Relaxed structures: amorphous SiO2/HfO2 with an oxide layer of 50% Gd and 50% Mg

Each slab has the added oxide between SiO2 below and HfO2 above. Learned potentials melted, quenched and relaxed it. DFT then relaxed only its middle, for up to 12 steps.

A slab (Gd4Hf24Mg4O106Si24), relaxed in r2SCAN:
162
Lattice="10.5 0 0 0 10.5 0 0 0 29" pbc="T T F"
O 8.038 7.598 5.471
O 9.515 9.741 5.494
O 1.297 8.131 5.557
O 1.598 0.231 5.721
O 1.614 5.299 5.674
O 8.597 4.931 5.857
O 2.584 2.646 5.971
O 6.602 9.758 5.95
Si 8.099 9.102 6.101
Si 0.568 9.525 6.054
O 4.185 0.449 6.432
Si 8.619 6.443 6.435
Si 1.216 6.733 6.398
O 0.085 3.268 6.469
Si 1.607 3.85 6.479
Si 2.69 1.112 6.554
O 10.165 6.702 6.837
Si 9.147 3.828 6.933
O 7.977 2.748 7.099
Si 5.559 10.349 7.09
O 2.138 6.81 7.733
O 8.351 9.051 7.713
O 0.426 9.484 7.681
O 6.371 1.012 7.837
O 7.773 6.522 7.808
O 2.039 4.202 7.997
O 2.243 1.185 8.123
O 9.152 0.88 8.299
Si 7.746 1.691 8.294
O 5.19 9.317 8.322
O 9.245 4.48 8.441
Si 9.56 9.828 8.469
Si 2.451 5.575 8.745
Si 8.066 5.465 8.989
O 4.051 5.562 8.991
O 6.657 4.666 9.068
O 4.357 2.977 9.223
Si 3.259 1.722 9.363
Si 5.099 4.441 9.561
O 7.441 2.278 9.808
Si 5.264 9.823 9.837
O 4.134 0.478 9.942
O 9.673 9.433 9.995
O 1.661 5.469 10.192
O 8.438 6.249 10.33
O 6.726 10.402 10.353
O 2.192 2.057 10.524
O 5.048 8.558 10.804
Si 7.08 1.338 11.088
O 5.181 4.691 11.163
Mg 8.77 9.651 11.599
Si 1.205 5.184 11.738
O 10.017 4.837 11.854
Si 8.787 5.967 11.877
O 5.79 1.65 12.021
O 8.366 1.226 12.052
Si 2.108 2.183 12.114
Si 5.565 8.52 12.348
O 1.732 3.743 12.383
O 7.466 5.19 12.498
Si 5.794 5.35 12.503
O 9.227 7.309 12.629
O 7.139 8.901 12.583
O 0.787 1.355 12.687
O 1.553 6.376 12.7
O 5.377 6.928 12.688
O 3.377 1.6 12.898
O 4.739 9.789 13.02
Si 4.841 0.936 13.152
Mg 0.565 7.88 13.333
O 9.816 9.634 13.332
Gd 9.448 2.879 13.355
O 5.198 4.495 13.713
Si 0.555 0.11 13.801
O 1.758 9.563 13.909
Hf 8.074 8.405 14.336
O 5.422 1.28 14.627
O 10.154 4.469 14.741
O 8.015 3.002 15.006
O 8.277 6.596 14.956
O 6.129 8.204 14.963
O 0.115 1.057 15.082
O 0.742 7.479 15.293
Mg 7.216 1.236 15.506
O 3.144 2.793 15.542
Hf 4.337 4.453 15.46
O 2.949 5.798 15.624
Gd 2.802 8.373 15.625
O 8.346 10.034 15.567
Hf 0.892 5.554 15.82
Hf 8.318 4.892 15.895
O 6.02 5.657 16.119
Mg 1.401 2.154 16.294
Si 5.991 7.301 16.3
O 3.268 10.369 16.303
Hf 4.356 1.413 16.527
O 9.84 5.709 17.049
Hf 9.746 10.363 17.016
O 5.093 3.499 17.094
O 4.606 7.735 17.059
O 6.195 0.854 17.192
O 1.16 3.926 17.242
O 7.218 7.605 17.266
O 0.993 0.613 17.509
O 7.867 4.226 17.794
O 2.058 7.61 17.781
O 8.75 1.105 18.093
O 9.486 8.723 18.11
O 3.498 1.858 18.321
Hf 6.063 4.371 18.626
Gd 2.694 3.951 18.892
Gd 9.894 4.356 18.931
O 4.259 5.547 18.855
Hf 3.727 7.597 18.872
Hf 7.033 0.789 18.953
Hf 0.437 7.602 19.01
Hf 2.292 0.488 19.093
Hf 7.801 7.65 19.101
O 3.715 9.521 19.166
O 9.329 6.439 19.459
O 1.211 2.4 19.645
O 6.333 2.567 19.565
O 1.265 5.773 19.563
O 6.605 6.103 19.575
O 6.768 9.402 19.557
O 1.06 9.381 19.663
O 2.586 0.693 21.209
O 7.837 0.692 21.213
O 2.584 4.193 21.211
O 7.836 4.192 21.215
O 2.587 7.693 21.207
O 7.838 7.691 21.213
O 0.058 0.692 21.401
O 5.308 0.693 21.405
O 0.056 4.193 21.405
O 5.306 4.19 21.405
O 0.057 7.693 21.404
O 5.31 7.691 21.404
Hf 1.172 2.444 21.692
Hf 6.424 2.443 21.697
Hf 1.172 5.944 21.691
Hf 6.423 5.941 21.695
Hf 1.173 9.443 21.69
Hf 6.424 9.442 21.695
Hf 3.836 0.691 22.795
Hf 9.089 0.691 22.796
Hf 3.835 4.19 22.796
Hf 9.086 4.192 22.799
Hf 3.837 7.691 22.792
Hf 9.087 7.692 22.797
O 2.541 2.444 23.167
O 4.983 2.441 23.222
O 7.793 2.444 23.172
O 10.234 2.441 23.219
O 2.54 5.947 23.166
O 4.981 5.94 23.217
O 7.791 5.944 23.171
O 10.234 5.943 23.22
O 2.542 9.445 23.165
O 4.983 9.441 23.218
O 7.792 9.445 23.17
O 10.235 9.443 23.218

A slab (Gd4Hf24Mg4O106Si24), relaxed in r2SCAN:
162
Lattice="10.5 0 0 0 10.5 0 0 0 29" pbc="T T F"
O 3.55 8.438 5.346
O 6.117 7.909 5.407
O 0.806 8.001 5.54
O 8.722 7.001 5.578
O 2.307 5.9 5.787
O 5.354 0.035 6.005
O 6.654 5.325 6.048
Si 2.321 7.546 5.968
Si 4.986 8.916 6.032
Si 7.18 6.887 6.138
O 6.625 2.439 6.409
Si 10.06 7.42 6.444
Si 6.469 0.862 6.929
O 7.717 10.283 6.873
O 0.992 3.598 6.981
Si 6.401 3.985 6.99
Si 1.484 5.181 7.035
O 0.138 6.085 7.205
O 9.618 8.591 7.496
O 4.889 4.062 7.56
O 7.299 7.582 7.623
O 2.421 7.739 7.582
O 4.834 8.659 7.638
Si 8.091 9.01 7.861
O 7.447 4.266 8.19
Si 1.266 2.675 8.315
O 2.571 5.163 8.261
O 0.709 1.144 8.428
Si 3.432 8.661 8.433
O 2.777 10.134 8.425
O 2.889 2.609 8.507
O 6.251 1.048 8.554
Si 3.678 4.028 8.627
Si 1.562 0.125 9.395
O 7.706 9.43 9.359
O 0.668 3.524 9.543
Si 7.529 4.84 9.726
Si 7.06 0.344 9.797
O 3.689 8.279 9.946
O 8.878 5.684 9.981
O 0.654 9.443 10.044
O 4.08 4.327 10.135
O 8.365 1.214 10.216
O 6.227 5.675 10.209
O 2.158 0.858 10.703
O 7.663 3.605 10.837
O 6.123 0.158 11.079
Si 0.83 3.648 11.134
Si 4.926 5.262 11.155
Si 8.537 2.338 11.34
Si 9.615 5.999 11.418
O 9.983 7.553 11.392
O 0.525 5.168 11.505
Si 3.54 8.046 11.525
Si 0.5 8.782 11.544
O 10.15 2.588 11.632
O 4.105 6.561 11.706
O 2.164 3.135 11.866
O 1.995 8.212 11.996
Si 2.553 1.561 12.12
O 4.146 1.346 12.296
Si 5.164 0.097 12.368
O 5.308 4.446 12.436
O 4.395 9.157 12.374
O 8.736 5.521 12.669
O 10.46 9.739 12.716
O 8.148 1.957 12.848
Mg 10.147 1.166 13.182
O 1.735 0.996 13.369
Gd 7.086 4.023 13.428
O 5.966 0.244 13.783
Mg 1.036 9.894 14.427
Mg 9.214 5.731 14.574
O 7.077 5.951 14.704
O 5.644 2.874 14.796
O 0.531 6.283 14.808
O 4.358 6.865 14.861
Si 5.808 1.297 15.056
O 8.885 3.79 15.085
O 10.203 0.874 15.15
Hf 2.343 6.456 15.332
Si 5.786 6.394 15.541
O 2.127 8.585 15.489
O 4.459 0.81 15.809
O 2.637 4.594 15.858
O 7.146 1.135 16.04
Gd 4.211 9.162 16.009
Hf 9.056 2.176 16.054
Mg 4.242 3.458 16.192
O 6.096 7.799 16.355
O 5.497 5.187 16.638
O 10.485 2.67 17.469
O 2.792 6.621 17.617
O 2.896 2.759 17.802
Gd 1.387 4.501 17.771
O 0.133 6.465 17.808
O 0.196 9.655 17.836
O 5.496 2.764 17.857
O 7.996 2.791 17.869
O 2.88 9.611 17.867
O 5.5 9.829 17.912
Gd 1.469 0.987 17.965
O 7.742 6.281 18.01
O 7.997 9.835 17.988
Hf 6.653 1.029 18.212
Hf 6.698 4.463 18.169
Hf 1.311 8.066 18.243
Hf 6.816 8.187 18.198
O 5.165 7.817 19.323
Hf 4.052 2.786 19.402
Hf 9.345 2.785 19.445
O 5.154 4.73 19.402
Hf 3.826 6.284 19.428
Hf 9.317 6.275 19.394
Hf 4.085 9.81 19.45
Hf 9.396 9.804 19.447
O 10.354 4.501 19.498
O 10.432 1.077 19.598
O 5.2 1.053 19.659
O 2.654 4.576 19.801
O 10.455 8.025 19.768
O 2.73 0.997 19.852
O 7.887 1.088 19.861
O 7.862 4.468 19.882
O 2.633 8.011 19.894
O 7.954 8.055 19.9
O 3.803 2.79 21.529
O 9.052 2.788 21.527
O 3.804 6.279 21.527
O 9.052 6.285 21.527
O 3.806 9.78 21.523
O 9.058 9.782 21.527
O 1.273 2.783 21.718
O 6.524 2.784 21.721
O 1.274 6.282 21.718
O 6.525 6.282 21.724
O 1.278 9.783 21.725
O 6.529 9.781 21.715
Hf 2.39 1.034 22.008
Hf 7.642 1.034 22.003
Hf 2.393 4.534 22.01
Hf 7.642 4.534 22.009
Hf 2.393 8.031 22.005
Hf 7.645 8.032 22.009
Hf 5.055 2.783 23.114
Hf 10.304 2.783 23.112
Hf 5.056 6.281 23.115
Hf 10.306 6.282 23.113
Hf 5.058 9.78 23.107
Hf 10.305 9.782 23.114
O 0.949 1.034 23.537
O 3.759 1.035 23.479
O 6.2 1.03 23.528
O 9.006 1.036 23.48
O 0.953 4.53 23.535
O 3.76 4.54 23.488
O 6.204 4.529 23.539
O 9.011 4.54 23.485
O 0.955 8.03 23.535
O 3.762 8.033 23.477
O 6.205 8.034 23.536
O 9.012 8.035 23.484

A slab (Gd4Hf24Mg4O106Si24), relaxed in r2SCAN:
162
Lattice="10.5 0 0 0 10.5 0 0 0 29" pbc="T T F"
O 10.174 3.996 5.462
O 0.719 6.55 5.529
O 10.313 9.225 5.622
O 7.575 3.194 5.763
O 2.319 4.42 5.84
O 6.128 1.006 5.939
O 9.475 1.37 5.853
O 4.923 3.544 6.114
Si 0.816 5 6.094
Si 9.132 2.937 6.17
Si 0.765 8.012 6.233
O 2.261 8.677 6.293
Si 6.217 2.586 6.441
O 4.152 6.164 6.382
Si 10.264 0.127 6.506
O 5.412 8.695 6.516
Si 3.755 4.588 6.613
O 3.888 0.28 6.693
O 1.303 0.606 6.722
Si 5.433 10.312 6.834
Si 2.505 10.096 7.095
Si 4.936 7.294 7.259
O 0.504 5.069 7.692
O 6.242 6.45 7.706
O 9.269 3.171 7.774
O 0.287 7.834 7.777
O 9.679 10.195 7.969
O 6.409 2.52 8.066
O 8.171 8.088 8.127
O 3.454 4.271 8.176
O 6.099 10.469 8.317
Si 9.619 8.668 8.527
Si 9.75 4.507 8.559
O 4.032 7.667 8.563
O 8.523 5.543 8.685
Si 7.463 6.754 8.699
O 2.544 9.824 8.687
Si 6.594 1.3 9.127
O 8.216 1.246 9.455
Si 3.393 8.74 9.578
O 4.462 2.162 9.662
Si 3.862 3.65 9.666
O 10.081 4.043 10.052
O 9.738 8.566 10.113
O 6.908 7.122 10.158
O 2.289 7.972 10.527
O 4.815 4.705 10.574
O 4.492 9.398 10.577
O 2.546 3.496 10.677
O 6.353 1.084 10.826
Mg 4.432 0.782 11.034
Si 7.998 1.168 11.056
Si 9.772 3.455 11.517
Si 9.529 9.042 11.623
O 0.423 2.317 11.736
O 8.422 2.545 11.737
O 8.414 10.261 11.723
O 2.587 1.003 11.822
Si 1.981 2.596 11.884
O 4.194 6.957 11.949
Gd 6.407 8.178 11.886
Si 4.958 5.465 11.999
Si 2.681 7.617 12.049
O 0.475 9.646 11.973
O 8.847 7.917 12.535
O 9.822 4.593 12.588
Si 1.757 10.293 12.646
O 6.332 6.012 12.71
O 1.701 6.622 12.845
O 2.824 9.065 12.892
O 4.28 4.665 13.259
O 2.331 3.199 13.363
O 5.179 1.548 13.605
O 5.934 9.566 13.752
O 1.21 0.549 13.931
Gd 9.514 6.171 13.911
Si 6.139 0.514 14.449
Hf 2.456 5.439 14.384
Hf 3.977 2.849 14.536
Mg 5.61 5.786 14.645
O 7.546 1.309 14.684
O 3.754 6.786 14.956
O 0.73 5.556 15.248
O 5.814 3.855 15.382
O 8.663 4.503 15.38
Si 1.718 0.43 15.463
O 3.117 1.272 15.513
Gd 4.276 8.819 15.507
O 6.387 7.372 15.553
O 9.536 7.777 15.646
O 2.011 9.337 15.694
Hf 7.589 2.936 15.822
O 3.305 4.24 15.806
O 5.575 0.215 16
O 0.531 1.052 16.358
Mg 0.718 8.136 16.618
Hf 7.884 7.895 16.664
Gd 10.198 4.887 17.128
Mg 4.942 3.994 17.313
O 6.35 2.433 17.443
O 8.887 2.583 17.543
O 8.484 6.235 17.622
O 8.427 9.746 17.55
O 3.733 9.709 17.718
Hf 4.823 0.909 17.839
O 1.153 6.601 17.759
O 3.72 2.56 17.871
Hf 10.029 0.602 17.999
O 0.641 9.386 18.19
O 6.542 7.927 18.441
O 6.216 4.622 18.727
O 1.06 4.197 18.846
O 1.052 1.176 19.143
Hf 7.528 2.705 19.116
O 6.2 0.637 19.219
Hf 2.34 9.713 19.188
Hf 2.332 2.71 19.283
Hf 2.119 5.983 19.325
Hf 7.403 6.11 19.274
Hf 7.443 9.521 19.309
O 8.721 0.915 19.675
O 8.577 4.386 19.738
O 3.436 4.517 19.739
O 3.012 7.832 19.707
O 3.499 0.863 19.756
O 8.613 7.902 19.862
O 2.2 2.657 21.375
O 7.451 2.659 21.38
O 2.191 6.143 21.378
O 7.441 6.143 21.38
O 2.198 9.647 21.377
O 7.45 9.647 21.378
O 9.974 2.649 21.57
O 4.725 2.652 21.573
O 9.968 6.145 21.575
O 4.717 6.151 21.579
O 4.72 9.648 21.574
O 9.975 9.643 21.567
Hf 3.61 0.901 21.862
Hf 8.861 0.896 21.86
Hf 3.604 4.4 21.865
Hf 8.851 4.396 21.866
Hf 3.604 7.898 21.866
Hf 8.856 7.894 21.863
Hf 0.942 2.648 22.958
Hf 6.193 2.651 22.963
Hf 0.937 6.144 22.962
Hf 6.188 6.149 22.966
Hf 0.94 9.644 22.958
Hf 6.191 9.648 22.96
O 2.232 0.9 23.326
O 7.484 0.901 23.327
O 2.228 4.397 23.336
O 7.478 4.399 23.341
O 2.229 7.896 23.333
O 7.481 7.896 23.331
O 5.044 0.9 23.388
O 10.293 0.894 23.385
O 5.037 4.399 23.394
O 10.287 4.395 23.392
O 5.039 7.903 23.395
O 10.289 7.897 23.39

A slab (Gd4Hf24Mg4O106Si24), relaxed in r2SCAN:
162
Lattice="10.5 0 0 0 10.5 0 0 0 29" pbc="T T F"
O 3.506 0.895 5.405
O 6.03 0.002 5.533
O 8.492 1.073 5.633
O 0.724 1.404 5.556
O 3.828 8.836 5.845
Si 4.524 10.298 6.069
Si 2.151 1.126 6.288
Si 9.848 1.529 6.413
O 1.508 7.546 6.406
Si 7.138 0.727 6.478
O 4.62 3.964 6.518
O 7.426 4.479 6.462
O 1.972 4.996 6.615
O 9.909 5.659 6.696
O 9.697 3.078 6.82
Si 2.565 8.672 6.889
O 6.497 2.115 7.049
O 1.912 10.171 7.01
Si 6.124 3.7 7.121
Si 0.924 6.165 7.08
O 2.488 2.455 7.184
Si 3.104 3.962 7.185
Si 8.919 4.444 7.168
O 4.598 0.019 7.707
O 9.974 0.565 7.726
O 7.571 10.186 7.662
O 3.237 8.404 8.363
Si 8.942 10.105 8.544
O 3.309 4.565 8.65
O 0.801 6.593 8.649
O 6.092 4.233 8.664
O 8.658 4.427 8.786
O 9.435 8.549 8.779
Si 4.135 9.627 8.992
O 3.019 0.098 9.624
Si 7.333 4.066 9.639
Si 10.496 7.611 9.648
O 8.77 0.371 9.964
O 5.279 9.372 10.094
O 7.322 2.572 10.238
Si 3.203 4.152 10.28
O 2.703 2.596 10.424
O 0.959 8.561 10.546
O 9.622 6.644 10.623
O 7.338 5.209 10.8
Si 2.899 1.073 10.887
Si 7.985 1.317 10.991
O 4.636 4.273 10.978
O 2.144 5.046 11.2
Si 8.699 5.796 11.582
Si 5.387 10.074 11.595
O 6.901 0.286 11.698
O 1.604 0.504 11.67
O 4.314 0.808 11.702
Si 0.913 9.541 11.888
O 8.838 1.896 12.251
O 9.328 4.492 12.293
O 9.929 9.653 12.394
Gd 5.656 5.26 12.523
O 7.879 6.722 12.626
O 5.293 8.956 12.706
Si 2.175 5.447 12.811
O 3.64 6.167 13.063
O 1.906 8.862 13.075
Si 8.656 3.256 13.199
O 0.878 6.516 13.25
Mg 8.286 10.044 13.185
O 7.037 3.565 13.345
O 1.834 4.307 13.88
Si 1.16 7.871 14.171
Si 7.695 6.989 14.255
Gd 4.232 8.039 14.389
O 7.763 8.577 14.415
O 7.504 0.761 14.507
Mg 6.077 2.088 14.482
O 6.204 6.328 14.504
O 9.383 3.266 14.632
O 4.717 0.738 14.892
O 0.025 8.621 14.978
O 8.675 6.009 15.085
Gd 0.246 4.936 15.248
O 2.213 7.295 15.306
Mg 7.104 4.803 15.676
Si 3.496 0.763 15.92
O 2.172 1.759 15.903
O 5.815 3.386 15.862
Hf 7.053 9.925 15.859
Gd 0.462 0.056 16.022
O 5.572 8.5 15.964
O 2.752 9.779 15.954
O 8.79 9.782 16.821
O 0.343 6.76 17.326
O 4.102 1.388 17.369
O 0.452 4.095 17.426
O 3.974 6.759 17.386
Hf 2.191 7.868 17.393
O 7.482 1.812 17.534
O 0.203 1.612 17.621
O 7.555 4.443 17.59
O 6.153 10.148 17.63
Hf 5.722 2.97 17.805
O 3.79 3.908 17.765
O 7.436 7.402 17.797
Hf 2.114 2.661 17.883
O 0.731 9.3 17.912
Hf 5.443 8.153 17.994
Hf 9.38 8.159 17.977
Hf 9.125 2.822 18.086
O 3.537 9.068 18.441
Hf 0.444 5.47 19.061
Hf 3.882 5.466 19.061
O 2.136 6.662 19.134
Hf 4.163 0.314 19.175
Hf 7.397 0.34 19.158
O 2.283 1.183 19.208
Hf 7.418 5.737 19.166
Mg 0.24 0.392 19.281
O 5.727 1.559 19.43
O 5.572 6.645 19.376
O 9.284 6.655 19.385
O 9.031 1.509 19.534
O 5.727 4.208 19.482
O 9.005 9.38 19.542
O 2.031 4.068 19.557
O 9.232 4.169 19.58
O 5.742 9.377 19.729
O 0.413 0.029 21.238
O 3.909 0.027 21.241
O 7.412 0.028 21.243
O 0.415 5.278 21.234
O 3.9 5.278 21.234
O 7.405 5.277 21.23
O 0.414 2.751 21.436
O 3.912 2.751 21.434
O 7.416 2.752 21.431
O 0.408 8.003 21.429
O 3.907 8.002 21.435
O 7.409 8.002 21.426
Hf 2.162 3.869 21.722
Hf 5.662 3.868 21.716
Hf 9.165 3.866 21.718
Hf 2.158 9.119 21.722
Hf 5.659 9.119 21.726
Hf 9.16 9.119 21.721
Hf 0.414 1.28 22.826
Hf 3.913 1.282 22.825
Hf 7.415 1.285 22.825
Hf 0.408 6.533 22.819
Hf 3.905 6.53 22.819
Hf 7.407 6.532 22.814
O 5.666 2.431 23.245
O 2.159 5.239 23.196
O 5.655 5.239 23.184
O 9.158 5.241 23.186
O 2.154 7.682 23.249
O 5.66 7.679 23.247
O 9.155 7.681 23.246
O 2.161 10.488 23.197
O 5.662 10.489 23.198
O 9.167 10.489 23.195
O 2.165 2.431 23.252
O 9.163 2.432 23.252

A slab (Gd4Hf24Mg4O106Si24), relaxed in r2SCAN:
162
Lattice="10.5 0 0 0 10.5 0 0 0 29" pbc="T T F"
O 4.682 3.587 5.403
O 3.889 1.062 5.487
O 7.399 4.626 5.515
O 5.248 6.187 5.48
O 4.439 8.883 5.577
O 2.062 2.992 5.84
O 0.279 1.008 5.92
Si 5.783 4.693 5.898
Si 3.622 2.554 6.126
O 9.86 3.636 6.091
O 9.553 6.292 6.249
O 8.658 9.953 6.176
Si 5.192 7.603 6.275
Si 4.602 10.347 6.284
Si 0.587 2.57 6.412
Si 8.778 4.847 6.415
O 6.201 0.14 6.452
O 6.732 8.081 6.552
O 0.325 8.695 6.686
Si 10.162 10.208 6.717
Si 7.301 9.563 6.954
Si 10.303 7.266 7.34
O 5.727 4.439 7.491
O 4.367 7.405 7.645
O 3.867 2.398 7.746
O 4.069 10.345 7.83
O 0.714 2.523 8.027
O 8.222 4.952 7.962
O 1.017 6.368 7.956
O 10.142 0.188 8.271
Si 6.739 4.906 8.648
O 9.318 7.638 8.585
O 7.586 9.566 8.557
Si 4.22 1.172 8.771
Si 10.347 1.604 9.038
O 8.724 2.07 9.11
Si 4.479 6.776 9.119
O 5.846 1.367 9.31
O 3.278 5.748 9.295
O 5.992 6.159 9.312
Si 1.637 6.056 9.462
Si 8.469 8.657 9.586
Si 7.246 2.157 9.831
O 6.819 3.739 9.785
O 3.354 1.346 10.107
O 4.542 7.996 10.194
O 1.193 4.711 10.253
O 0.579 1.467 10.435
O 9.535 9.322 10.521
Mg 1.886 2.9 10.553
O 1.526 7.208 10.586
O 7.247 8.181 10.628
Si 5.775 8.084 11.253
O 7.527 1.679 11.369
Mg 4.091 0.662 11.729
Gd 0.594 9.888 11.758
O 5.205 9.445 12.118
O 5.671 6.821 12.246
O 2.148 3.517 12.421
Gd 1.686 5.853 12.401
Si 8.554 1.602 12.646
O 2.416 0.923 12.73
O 9.579 0.404 12.773
O 9.441 3.015 12.761
O 0.93 7.958 13.121
O 5.214 1.01 13.41
Si 2.291 2.337 13.499
Si 5.348 9.877 13.73
Hf 5.519 5.71 13.813
O 5.795 3.745 13.902
O 7.62 1.615 13.97
O 0.165 5.078 13.982
O 3.571 5.684 13.952
Si 10.175 3.547 14.093
O 6.668 9.11 14.233
Si 5.153 2.347 14.45
O 0.926 2.461 14.534
O 3.54 2.619 14.513
O 7.509 6.576 14.454
Si 0.852 8.278 14.69
O 4.169 9.492 14.722
O 1.194 9.868 14.948
Si 6.793 7.821 15.24
Mg 9.132 5.813 15.28
O 9.092 3.659 15.352
O 10.05 7.639 15.427
O 2.136 7.678 15.509
O 5.408 6.918 15.564
Hf 7.906 2.061 15.835
O 5.808 1.938 15.868
O 9.347 0.759 15.952
Hf 0.773 0.897 16.239
Gd 3.199 5.912 16.22
Hf 3.093 9.335 16.396
O 2.845 0.963 16.627
O 7.261 8.455 16.648
O 8.205 6.037 17.266
O 1.178 9.753 17.513
O 4.814 5.182 17.648
O 3.502 7.755 17.635
Gd 9.507 7.896 17.556
O 1.513 5.321 17.704
O 4.751 10.039 17.684
O 0.428 2.201 17.789
O 7.724 1.55 17.854
Hf 6.41 6.379 18.019
Hf 6.993 10.06 18.194
Hf 3.959 1.387 18.283
O 8.8 9.66 18.529
O 5.397 2.593 18.812
Mg 2.188 6.844 18.914
Hf 9.398 1.872 18.981
O 2.892 2.945 18.97
O 6.187 8.104 18.968
Hf 1.29 4.036 19.191
O 0.412 7.693 19.185
Hf 4.64 4.238 19.478
O 9.891 3.624 19.639
Hf 4.521 9.046 19.6
Hf 1.182 9.466 19.555
O 3.076 0.247 19.738
O 6.259 5.471 19.787
O 6.119 0.076 19.872
O 10.331 0.495 20.007
O 2.865 5.333 19.965
O 2.8 8.262 20.057
O 1.186 4.252 21.601
O 4.685 4.252 21.6
O 8.18 4.254 21.603
O 1.195 9.503 21.597
O 4.697 9.502 21.602
O 8.191 9.504 21.598
O 1.188 1.532 21.791
O 4.689 1.53 21.798
O 8.188 1.534 21.794
O 1.189 6.781 21.795
O 4.691 6.781 21.797
O 8.19 6.782 21.796
Hf 2.938 0.418 22.081
Hf 6.439 0.417 22.084
Hf 9.938 0.419 22.077
Hf 2.939 5.668 22.082
Hf 6.438 5.667 22.085
Hf 9.938 5.668 22.084
Hf 1.186 3.003 23.184
Hf 4.685 3.006 23.186
Hf 8.185 3.004 23.188
Hf 1.192 8.256 23.183
Hf 4.694 8.255 23.187
Hf 8.192 8.255 23.184
O 9.941 9.551 23.55
O 2.933 1.86 23.607
O 6.437 1.857 23.612
O 9.938 1.857 23.608
O 2.934 4.303 23.558
O 6.429 4.3 23.561
O 9.931 4.299 23.557
O 2.941 7.111 23.607
O 6.443 7.107 23.612
O 9.943 7.109 23.611
O 2.943 9.554 23.558
O 6.445 9.551 23.56

A slab (Gd4Hf24Mg4O106Si24), relaxed in r2SCAN:
162
Lattice="10.5 0 0 0 10.5 0 0 0 29" pbc="T T F"
O 6.337 0.711 5.438
O 6.951 3.549 5.368
O 4.456 2.57 5.738
O 8.089 6.135 5.693
O 9.718 8.455 5.75
Si 6.037 2.273 5.879
O 7.079 8.586 5.92
O 1.895 8.942 5.902
O 0.237 0.528 6.045
Si 7.242 4.876 6.34
Si 8.378 7.651 6.285
Si 0.393 9.435 6.344
O 2.039 2.406 6.375
O 3.613 6.975 6.429
O 4.548 9.423 6.409
Si 6.135 9.835 6.359
O 5.799 5.492 6.734
Si 3.227 8.515 6.757
O 9.952 2.892 6.866
Si 0.662 1.818 6.951
Si 3.451 2.865 6.994
O 3.433 4.455 7.276
Si 4.321 5.8 7.3
O 6.229 2.314 7.477
O 8.01 4.345 7.685
O 8.595 7.397 7.873
O 6.647 10.227 7.856
O 0.296 9.447 7.957
Si 8.977 3.139 8.148
O 2.76 8.645 8.331
O 3.767 2.085 8.411
Si 6.831 1.205 8.477
O 0.946 1.65 8.562
O 8.358 1.677 8.579
O 4.397 6.359 8.796
Si 1.286 8.733 9.018
O 0.512 7.299 9.195
Si 9.356 7.52 9.274
O 9.819 3.502 9.502
O 5.944 1.468 9.794
Si 4.584 2.345 9.801
Si 0.691 2.556 9.896
O 5 3.923 9.924
O 9.056 8.972 9.88
Si 4.683 5.519 10.219
O 8.644 6.428 10.284
O 1.44 9.584 10.365
O 1.588 3.712 10.531
O 5.991 6.246 10.896
O 0.237 1.439 10.986
O 3.735 1.704 11.009
O 3.401 5.462 11.189
O 7.876 0.401 11.254
Si 8.555 9.495 11.342
Si 7.433 6.714 11.506
Si 0.781 10.493 11.529
Gd 9.623 4.651 11.619
O 7.568 8.294 11.859
Si 2.293 4.628 12.108
O 10.024 9.671 12.167
O 0.911 5.427 12.422
Si 3.111 1.574 12.502
O 1.967 0.387 12.569
O 8.023 5.788 12.648
Mg 8.191 1.519 12.726
O 2.387 3.045 12.75
O 8.848 3.247 13.008
O 3.117 5.097 13.666
O 4.097 1.482 13.752
O 7.732 0.687 14.376
O 3.21 7.824 14.415
Mg 3.306 3.254 14.576
Si 3.146 6.263 14.786
Gd 8.783 4.005 15.098
O 10.088 10.039 15.148
O 5.071 3.598 15.198
Gd 1.036 8.353 15.268
Gd 5.738 1.209 15.372
O 9.855 2.057 15.361
Si 8.973 0.681 15.456
Mg 1.072 1.033 15.658
O 4.552 6.094 15.676
O 7.112 5.6 15.75
O 1.858 6.162 15.79
O 2.16 2.6 15.92
Si 5.659 4.876 15.94
O 7.298 2.773 15.966
Mg 4.641 8.182 16.019
O 2.199 9.914 15.962
O 5.928 9.64 16.077
O 8.41 0.521 16.994
O 0.735 8.011 17.546
O 5.873 4.52 17.585
O 8.439 7.915 17.556
O 3.307 7.978 17.584
O 0.787 0.946 17.692
O 6.044 1.136 17.739
O 0.752 4.484 17.702
O 3.257 4.507 17.703
O 8.522 4.463 17.66
O 5.923 7.692 17.663
Hf 7.135 9.534 17.734
O 3.333 0.984 17.753
Hf 2.141 2.774 17.898
Hf 2.07 6.166 17.935
Hf 7.302 2.752 17.962
Hf 7.396 6.213 17.964
Hf 2.199 9.78 17.987
Hf 9.911 7.997 19.114
Hf 10.021 0.861 19.215
Hf 4.678 0.989 19.224
O 8.862 2.503 19.169
Hf 9.969 4.425 19.174
Hf 4.659 7.921 19.23
O 8.821 9.753 19.231
Hf 4.611 4.482 19.256
O 8.859 6.231 19.386
O 3.592 2.739 19.459
O 3.535 6.24 19.451
O 6.113 9.641 19.526
O 3.618 9.687 19.465
O 0.841 2.72 19.641
O 6.119 2.86 19.643
O 6.135 6.134 19.645
O 0.844 6.249 19.592
O 0.864 9.674 19.634
O 4.957 0.963 21.294
O 10.208 0.962 21.287
O 4.958 4.462 21.294
O 10.208 4.463 21.288
O 4.959 7.961 21.294
O 10.209 7.962 21.289
O 2.236 0.957 21.489
O 7.484 0.958 21.489
O 2.236 4.458 21.488
O 7.484 4.458 21.489
O 2.237 7.958 21.486
O 7.486 7.957 21.49
Hf 1.123 2.708 21.772
Hf 6.372 2.708 21.778
Hf 1.123 6.207 21.772
Hf 6.372 6.207 21.778
Hf 1.124 9.707 21.773
Hf 6.373 9.706 21.778
Hf 3.708 0.956 22.879
Hf 8.961 0.957 22.873
Hf 3.708 4.457 22.878
Hf 8.96 4.457 22.874
Hf 3.708 7.956 22.877
Hf 8.961 7.956 22.876
O 10.255 2.709 23.244
O 10.256 6.21 23.246
O 10.255 9.711 23.246
O 2.563 2.708 23.3
O 5.004 2.709 23.252
O 7.815 2.708 23.3
O 2.562 6.207 23.299
O 5.004 6.21 23.252
O 7.815 6.207 23.302
O 2.563 9.707 23.3
O 5.004 9.709 23.25
O 7.815 9.707 23.301
